Relaxed crystal structures

Fe3VO6 (Ibca), relaxed in r2SCAN+U:
{"group": "Ibca", "cell": {"a": 9.352, "b": 9.355, "c": 9.539}, "sites": [["Fe", "8c", 0.2148, 0, 0.25], ["Fe", "8d", 0.25, 0.2152, 0], ["Fe", "8e", 0, 0.25, 0.283], ["V", "8a", 0, 0, 0], ["O", "16f", 0.0941, 0.1408, 0.1298], ["O", "16f", 0.1276, 0.0891, 0.8607], ["O", "16f", 0.1464, 0.1352, 0.4006]]}

Ba3Fe4O9 (Im-3), relaxed in r2SCAN+U:
{"group": "Im-3", "cell": {"a": 13.203}, "sites": [["Ba", "24g", 0, 0.2049, 0.3216], ["Fe", "8c", 0.25, 0.25, 0.25], ["Fe", "24g", 0, 0.3683, 0.1407], ["O", "48h", 0.1162, 0.3022, 0.1862], ["O", "12d", 0.3685, 0, 0], ["O", "12e", 0.1976, 0, 0.5]]}

Sr3Fe4O9 (Im-3), relaxed in r2SCAN+U:
{"group": "Im-3", "cell": {"a": 12.829}, "sites": [["Sr", "24g", 0, 0.1985, 0.3139], ["Fe", "8c", 0.25, 0.25, 0.25], ["Fe", "24g", 0, 0.3746, 0.1444], ["O", "48h", 0.116, 0.2988, 0.1826], ["O", "12d", 0.3776, 0, 0], ["O", "12e", 0.2225, 0, 0.5]]}

Pb3Fe4O9 (R-3), relaxed in r2SCAN+U:
{"group": "R-3", "cell": {"a": 18.27, "c": 11.38}, "sites": [["Pb", "18f", 0.0298, 0.2841, 0.5773], ["Pb", "18f", 0.0315, 0.1745, 0.1375], ["Fe", "3a", 0, 0, 0], ["Fe", "9e", 0.5, 0, 0], ["Fe", "18f", 0.027, 0.192, 0.8181], ["Fe", "18f", 0.0418, 0.5943, 0.3209], ["O", "18f", 0.0055, 0.0958, 0.9038], ["O", "18f", 0.0223, 0.5588, 0.1634], ["O", "18f", 0.0412, 0.281, 0.9182], ["O", "18f", 0.0439, 0.2879, 0.3748], ["O", "18f", 0.0757, 0.8544, 0.2651], ["O", "18f", 0.0921, 0.8764, 0.7347]]}

Pb2Fe2O5 (Ima2), relaxed in r2SCAN+U:
{"group": "Ima2", "cell": {"a": 14.932, "b": 5.9, "c": 5.839}, "sites": [["Pb", "8c", 0.114, 0.0176, 0.47], ["Fe", "4a", 0, 0, -0.0684], ["Fe", "4b", 0.25, 0.9365, 0.914], ["O", "8c", 0.991, 0.2625, 0.1409], ["O", "8c", 0.1345, 0.0612, -0.1131], ["O", "4b", 0.25, 0.7762, 0.6417]]}

Ra3Fe4O9 (Im-3), relaxed in r2SCAN+U:
{"group": "Im-3", "cell": {"a": 13.392}, "sites": [["Ra", "24g", 0, 0.2073, 0.3258], ["Fe", "8c", 0.25, 0.25, 0.25], ["Fe", "24g", 0, 0.3652, 0.1388], ["O", "48h", 0.1159, 0.3035, 0.1877], ["O", "12d", 0.3603, 0, 0], ["O", "12e", 0.1831, 0, 0.5]]}

CuFe3O6 (Ia-3), relaxed in r2SCAN+U:
{"group": "Ia-3", "cell": {"a": 9.363}, "sites": [["Cu", "8a", 0, 0, 0], ["Fe", "24d", 0.2856, 0, 0.25], ["O", "48e", 0.0936, 0.1408, 0.6322]]}
